CaRhO6Br (P312)

This crystal was derived from BaRhO6I (P312; itself a constructed crystal) by replacing Ba by Ca, then replacing I by Br.

Structure relaxed by r2SCAN in our DFT code. Also run on that structure: the hybrid HSE06 (our DFT code). Relaxed separately: PBEsol (our DFT code).

Computing times, on virtual CPUs of a shared AMD EPYC server
Method | k-points | One run
r2SCAN (our DFT code) | 6×6×5 | 31 s on 1 CPU
PBEsol (our DFT code) | 6×6×5 | 19 s on 1 CPU
LAK (VASP) | 6×6×5 | not given
rMGGAC (VASP) | 6×6×5 | not given
RS-DDH (VASP) | 3×3×3 | not given
HSE06 (our DFT code) | 3×3×3 | 27 s on 1 CPU
RPA@r2SCAN (VASP) | n/a | not given
One run is the wall time to compute the 9-atom cell from scratch, at fixed geometry with those k-points, plus any analysis of its bands, orbitals and charges, which differs between methods. One run of RS-DDH (VASP) leaves out the run for its permittivity. The RPA's time for a cell covers about twenty starts of its program, on the primitive cell and several k-meshes, which count as one run.

The formation energy's elemental references include the Br2 molecule.

The crystal is trigonal (P312). Its primitive cell in JSON:
{"lattice_angstrom": [[2.5286, 0.0, 4.3797], [2.5286, 0.0, -4.3797], [0.0, 5.0037, 0.0]], "species": ["O", "O", "O", "O", "O", "O", "Rh", "Br", "Ca"], "fractional": [[0.3733, 0.0161, 0.7082], [0.9839, 0.3572, 0.7082], [0.6428, 0.6267, 0.7082], [0.9839, 0.6267, 0.2918], [0.6428, 0.0161, 0.2918], [0.3733, 0.3572, 0.2918], [0.3333, 0.6667, 0.5], [0.6667, 0.3333, 0.5], [0.0, 0.0, 0.0]]}

Property | r2SCAN | HSE06 | PBEsol
Band gap (eV) | 0.94 | 1.97 | 0.49
Formation energy (eV/atom) | −0.909 | n/a | −0.945
Volume per atom (Å³) | 12.31 | n/a | 12.32
Bulk modulus (GPa) | n/a | n/a | 106
Harmonic-mean hole mass (m_e) | 1.77 | n/a | 1.26
Shear modulus (GPa) | n/a | n/a | 55

In r2SCAN the gap is indirect; the valence edge is mainly O p and Rh d; the conduction edge is mainly O p and Rh d. The machine-learned potential SevenNet-0 disagrees on the shear modulus, giving 33 GPa.

At 0 K, r2SCAN finds no imaginary vibration at the zone centre. The RPA's numerical error is about 5 meV per atom in a crystal with a clear gap and 15 in one without, or at times three times that, so it doesn't resolve smaller differences. In RPA@r2SCAN (VASP), at the r2SCAN geometry, this crystal's formation energy from the elements is −0.826 eV/atom.